Relaxed crystal structures

Mn3Ge5 (P-4n2), relaxed in r2SCAN:
{"group": "P-4n2", "cell": {"a": 5.827, "c": 14.184}, "sites": [["Mn", "2a", 0, 0, 0], ["Mn", "2c", 0, 0.5, 0.25], ["Mn", "4e", 0, 0, 0.3316], ["Mn", "4h", 0, 0.5, 0.5858], ["Ge", "4f", 0.3252, 0.1748, 0.25], ["Ge", "8i", 0.1625, 0.2683, 0.4503], ["Ge", "8i", 0.163, 0.8028, 0.1499]]}

Mo3Ge5 (P-4n2), relaxed in r2SCAN:
{"group": "P-4n2", "cell": {"a": 5.93, "c": 14.637}, "sites": [["Mo", "2a", 0, 0, 0], ["Mo", "2c", 0, 0.5, 0.25], ["Mo", "4e", 0, 0, 0.3259], ["Mo", "4h", 0, 0.5, 0.5867], ["Ge", "4f", 0.3381, 0.1619, 0.25], ["Ge", "8i", 0.1478, 0.2754, 0.4462], ["Ge", "8i", 0.1513, 0.8151, 0.1537]]}

Tc3Ge5 (P-4n2), relaxed in r2SCAN:
{"group": "P-4n2", "cell": {"a": 5.873, "c": 14.155}, "sites": [["Tc", "2a", 0, 0, 0], ["Tc", "2c", 0, 0.5, 0.25], ["Tc", "4e", 0, 0, 0.3249], ["Tc", "4h", 0, 0.5, 0.5862], ["Ge", "4f", 0.3363, 0.1637, 0.25], ["Ge", "8i", 0.1502, 0.2718, 0.4465], ["Ge", "8i", 0.153, 0.8114, 0.153]]}

Zr3Ge5 (Cmcm), relaxed in r2SCAN:
{"group": "Cmcm", "cell": {"a": 3.822, "b": 40.748, "c": 3.782}, "sites": [["Zr", "4c", 0, 0.0395, 0.25], ["Zr", "4c", 0, 0.3531, 0.25], ["Zr", "4c", 0, 0.7226, 0.25], ["Ge", "4c", 0, 0.4783, 0.25], ["Ge", "4c", 0, 0.5935, 0.25], ["Ge", "4c", 0, 0.9066, 0.25], ["Ge", "4c", 0, 0.1659, 0.25], ["Ge", "4c", 0, 0.7905, 0.25]]}

Th3Ge5 (P-62m), relaxed in r2SCAN:
{"group": "P-62m", "cell": {"a": 7.002, "c": 4.396}, "sites": [["Th", "3f", 0.6509, 0, 0], ["Ge", "3g", 0.2532, 0, 0.5], ["Ge", "2d", "1/3", "2/3", 0.5]]}

Tc3Ge5 (Pnna), relaxed in r2SCAN:
{"group": "Pnna", "cell": {"a": 5.857, "b": 5.891, "c": 14.15}, "sites": [["Tc", "4c", 0.25, 0, 0.7923], ["Tc", "4c", 0.25, 0, 0.1193], ["Tc", "4c", 0.25, 0, 0.4664], ["Ge", "4d", 0.4006, 0.25, 0.25], ["Ge", "8e", 0.5924, 0.1728, 0.0488], ["Ge", "8e", 0.4566, 0.1498, 0.6449]]}

La3Ge5 (P-62c), relaxed in r2SCAN:
{"group": "P-62c", "cell": {"a": 7.203, "c": 8.855}, "sites": [["La", "6g", 0.3332, 0, 0], ["Ge", "6h", 0.3692, 0.3288, 0.25], ["Ge", "2b", 0, 0, 0.25], ["Ge", "2c", "1/3", "2/3", 0.25]]}

La3Ge5 (P-62m), relaxed in r2SCAN:
{"group": "P-62m", "cell": {"a": 7.173, "c": 4.47}, "sites": [["La", "3f", 0.6516, 0, 0], ["Ge", "3g", 0.2901, 0, 0.5], ["Ge", "2d", "1/3", "2/3", 0.5]]}

La3Ge5 (Cmcm), relaxed in r2SCAN:
{"group": "Cmcm", "cell": {"a": 9.795, "b": 7.969, "c": 9.815}, "sites": [["La", "4c", 0, 0.6506, 0.25], ["La", "8e", 0.2061, 0, 0], ["Ge", "4c", 0, 0.0518, 0.25], ["Ge", "8f", 0, 0.31, 0.4417], ["Ge", "8g", 0.1935, 0.2859, 0.25]]}

La3Ge5 (R32), relaxed in r2SCAN:
{"group": "R32", "cell": {"a": 7.199, "c": 13.297}, "sites": [["La", "9e", 0.672, 0, 0.5], ["Ge", "9d", 0.2949, 0, 0], ["Ge", "6c", 0, 0, 0.3248]]}
